Relaxed crystal structures

Li7SbSi2O10 (C2/m), relaxed in r2SCAN:
{"group": "C2/m", "cell": {"a": 4.802, "b": 14.306, "c": 4.985, "beta": 107.45}, "sites": [["Sb", "2a", 0, 0, 0], ["Si", "4g", 0, 0.2056, 0], ["Li", "4g", 0, 0.3986, 0], ["Li", "2d", 0, 0.5, 0.5], ["Li", "4h", 0, 0.1023, 0.5], ["Li", "4h", 0, 0.3028, 0.5], ["O", "8j", 0.2137, 0.11, 0.2196], ["O", "8j", 0.255, 0.288, 0.2088], ["O", "4i", 0.751, 0, 0.242]]}

Li7Si2NO10 (Cm), relaxed in r2SCAN:
{"group": "Cm", "cell": {"a": 5.042, "b": 15.239, "c": 4.836, "beta": 90.23}, "sites": [["Li", "2a", 0.167, 0, 0.5], ["Li", "4b", 0.3339, 0.0956, 0.0254], ["Li", "4b", 0.6833, 0.0925, 0.5022], ["Li", "4b", 0.8601, 0.193, 0.0185], ["Si", "4b", 0.2071, 0.199, 0.5453], ["N", "2a", 0.8371, 0, 0.0053], ["O", "2a", 0.8337, 0, 0.291], ["O", "2a", 0.093, 0, 0.912], ["O", "4b", 0.707, 0.0743, 0.9093], ["O", "4b", 0.3236, 0.1112, 0.4167], ["O", "4b", 0.2047, 0.203, 0.8738], ["O", "4b", 0.8935, 0.2156, 0.4295]]}

Li7Si2O6(AsO4) (C2), relaxed in r2SCAN:
{"group": "C2", "cell": {"a": 4.464, "b": 20.937, "c": 4.242, "beta": 90.04}, "sites": [["Li", "2b", 0, 0.5, 0.5], ["Li", "2a", 0, 0.6028, 0], ["Li", "2a", 0, 0.1984, 0], ["Li", "2b", 0, 0.7001, 0.5], ["Li", "2a", 0, 0.8051, 0], ["Li", "2a", 0, 0.4065, 0], ["Li", "2b", 0, 0.9065, 0.5], ["Si", "2a", 0, 0.0036, 0], ["Si", "2b", 0, 0.1019, 0.5], ["As", "2b", 0, 0.303, 0.5], ["O", "4c", 0.1874, 0.0526, 0.2506], ["O", "4c", 0.232, 0.1413, 0.7105], ["O", "4c", 0.2231, 0.2565, 0.2709], ["O", "4c", 0.2221, 0.3508, 0.722], ["O", "4c", 0.2708, 0.4634, 0.2077]]}
